Relaxed crystal structures

MnBeB3 (Cm), relaxed in r2SCAN:
{"group": "Cm", "cell": {"a": 7.741, "b": 2.797, "c": 4.79, "beta": 132.98}, "sites": [["Mn", "2a", 0, 0, 0], ["Be", "2a", 0.3474, 0, 0.178], ["B", "2a", 0.3301, 0, 0.56], ["B", "2a", 0.6654, 0, 0.4747], ["B", "2a", 0.6219, 0, 0.8009]]}

MnBe2B2 (C2/m), relaxed in r2SCAN:
{"group": "C2/m", "cell": {"a": 8.104, "b": 2.915, "c": 5.029, "beta": 133.03}, "sites": [["Mn", "2a", 0, 0, 0], ["Be", "4i", 0.3659, 0, 0.2114], ["B", "4i", 0.3231, 0, 0.5581]]}

MnBeB3 (Pmn21), relaxed in r2SCAN:
{"group": "Pmn2_1", "cell": {"a": 2.798, "b": 5.625, "c": 4.777}, "sites": [["Mn", "2a", 0, 0.7402, 0], ["Be", "2a", 0, 0.1218, 0.1483], ["B", "2a", 0, 0.086, 0.7534], ["B", "2a", 0, 0.4378, 0.2171], ["B", "2a", 0, 0.3793, 0.835]]}

Mn2BeB7 (Pm), relaxed in r2SCAN:
{"group": "Pm", "cell": {"a": 4.682, "b": 2.883, "c": 5.458, "beta": 89.74}, "sites": [["Mn", "1a", 0, 0, 0.745], ["Be", "1a", 0.1607, 0, 0.1188], ["B", "1a", 0.7601, 0, 0.0635], ["B", "1a", 0.2312, 0, 0.4386], ["B", "1a", 0.8435, 0, 0.3756], ["Mn", "1b", 0.5105, 0.5, 0.2515], ["B", "1b", 0.6743, 0.5, 0.8816], ["B", "1b", 0.2829, 0.5, 0.9151], ["B", "1b", 0.7322, 0.5, 0.5681], ["B", "1b", 0.3348, 0.5, 0.6112]]}

MnBeB3 (P2/m), relaxed in r2SCAN:
{"group": "P2/m", "cell": {"a": 4.775, "b": 2.825, "c": 5.657, "beta": 85.46}, "sites": [["Mn", "1a", 0, 0, 0], ["Mn", "1h", 0.5, 0.5, 0.5], ["Be", "2m", 0.1842, 0, 0.3459], ["B", "2m", 0.7842, 0, 0.335], ["B", "2n", 0.3361, 0.5, 0.1226], ["B", "2n", 0.7115, 0.5, 0.1728]]}

MnBeB3 (P2/m), relaxed in PBEsol:
{"group": "P2/m", "cell": {"a": 4.754, "b": 2.808, "c": 5.654, "beta": 85.45}, "sites": [["Mn", "1a", 0, 0, 0], ["Mn", "1h", 0.5, 0.5, 0.5], ["Be", "2m", 0.1834, 0, 0.3466], ["B", "2m", 0.7835, 0, 0.3348], ["B", "2n", 0.3355, 0.5, 0.1235], ["B", "2n", 0.7113, 0.5, 0.1721]]}

MnBeB3 (P21/m), relaxed in r2SCAN:
{"group": "P2_1/m", "cell": {"a": 4.78, "b": 2.825, "c": 5.632, "beta": 85.94}, "sites": [["Mn", "2e", 0.7401, 0.25, 0.7409], ["Be", "2e", 0.9136, 0.25, 0.1125], ["B", "2e", 0.517, 0.25, 0.0857], ["B", "2e", 0.9499, 0.25, 0.4223], ["B", "2e", 0.5722, 0.25, 0.3941]]}

MgMnB4 (Cmmm), relaxed in r2SCAN:
{"group": "Cmmm", "cell": {"a": 7.128, "b": 9.15, "c": 3.201}, "sites": [["Mg", "4i", 0, 0.3038, 0], ["Mn", "4g", 0.1735, 0, 0], ["B", "4h", 0.3766, 0, 0.5], ["B", "4j", 0, 0.094, 0.5], ["B", "8q", 0.2245, 0.1588, 0.5]]}

LiMn2B7 (Pm), relaxed in r2SCAN:
{"group": "Pm", "cell": {"a": 4.704, "b": 2.813, "c": 5.725, "beta": 85.75}, "sites": [["Mn", "1a", 0, 0, 0.74], ["Li", "1a", 0.2075, 0, 0.0843], ["B", "1a", 0.777, 0, 0.0979], ["B", "1a", 0.1944, 0, 0.4157], ["B", "1a", 0.8209, 0, 0.4043], ["Mn", "1b", 0.5256, 0.5, 0.2681], ["B", "1b", 0.7177, 0.5, 0.9271], ["B", "1b", 0.3559, 0.5, 0.847], ["B", "1b", 0.6735, 0.5, 0.6153], ["B", "1b", 0.291, 0.5, 0.5709]]}
